Relaxed structures: Si0.125Ge0.875/Si0.75Ge0.25 on Si0.25Ge0.75(001)

Each layer is strained to the substrate's lattice, and an alloy is one quasirandom cell.

A superlattice of the two layers (Ge52Si44), relaxed in r2SCAN:
96
Lattice="7.9139 0 0 0 7.9139 0 0 0 33.0881" pbc="T T T"
Ge 3.951 3.953 0.647
Ge 3.918 0.002 0.682
Ge 0.007 3.974 0.686
Si 0.041 7.898 0.719
Si 1.964 0.005 2.09
Ge 1.989 3.95 2.098
Ge 5.925 3.957 2.086
Ge 5.955 7.913 2.064
Ge 2.004 1.948 3.503
Ge 5.91 1.973 3.509
Ge 5.934 5.94 3.498
Ge 1.979 5.963 3.481
Ge 0.001 1.975 4.908
Si 3.956 1.971 4.904
Ge 0.003 5.938 4.919
Ge 3.953 5.943 4.912
Ge 3.958 0.03 6.309
Ge 7.912 0.008 6.34
Ge 0.002 3.949 6.336
Ge 3.954 3.927 6.304
Ge 1.988 0.011 7.747
Ge 5.925 0.01 7.748
Ge 1.984 3.945 7.753
Ge 5.929 3.946 7.755
Ge 2.003 1.974 9.193
Ge 5.911 1.97 9.198
Ge 1.98 5.939 9.159
Ge 5.934 5.943 9.164
Ge 0.003 1.948 10.603
Si 3.954 1.974 10.583
Ge 3.954 5.939 10.581
Ge 0.003 5.966 10.601
Si 0.022 0.005 12.01
Ge 3.932 0.028 11.986
Ge 3.957 3.929 11.97
Ge 7.912 3.952 11.995
Si 1.958 0.007 13.364
Ge 5.956 0.011 13.381
Ge 1.984 3.948 13.403
Ge 5.928 3.946 13.41
Ge 1.998 1.936 14.794
Ge 5.914 1.971 14.842
Ge 5.936 5.943 14.804
Ge 1.974 5.976 14.768
Ge 0.016 1.967 16.232
Si 3.939 1.963 16.212
Ge 0.009 5.948 16.227
Ge 3.944 5.953 16.209
Si 3.916 3.935 17.533
Si 0.003 0.003 17.62
Si 3.95 0.024 17.577
Si 0.037 3.956 17.576
Si 1.992 0 18.928
Si 5.919 0.023 18.911
Ge 5.922 3.933 18.88
Si 1.989 3.957 18.92
Si 2.009 1.978 20.244
Si 5.902 1.962 20.257
Si 1.99 5.937 20.262
Ge 5.921 5.954 20.286
Ge 0 1.971 21.579
Si 3.954 1.997 21.606
Si 0.03 5.941 21.604
Si 3.923 5.918 21.638
Ge 3.953 0.008 22.989
Si 3.932 3.95 22.96
Ge 0.026 3.977 22.976
Ge 0.002 7.893 23.006
Si 2.007 3.932 24.336
Si 1.983 0.025 24.361
Ge 5.905 3.962 24.354
Si 5.93 7.911 24.379
Si 1.984 1.98 25.687
Si 5.932 1.959 25.713
Ge 1.989 5.934 25.696
Si 5.928 5.956 25.722
Si 0.01 1.979 27.022
Si 3.948 1.974 27.035
Si 7.897 5.937 27.05
Si 3.977 5.94 27.063
Si 0.005 0.009 28.367
Si 3.953 0.004 28.376
Si 0.022 3.95 28.354
Si 3.938 3.954 28.363
Si 5.936 0.027 29.687
Ge 5.941 3.929 29.712
Si 1.976 3.961 29.707
Si 1.98 7.911 29.704
Si 1.999 1.974 31.022
Si 1.973 5.941 31.048
Si 5.918 1.94 31.064
Ge 5.945 5.976 31.083
Ge 0.015 1.941 32.4
Si 3.946 1.966 32.372
Si 3.923 5.946 32.393
Si 0.039 5.971 32.432
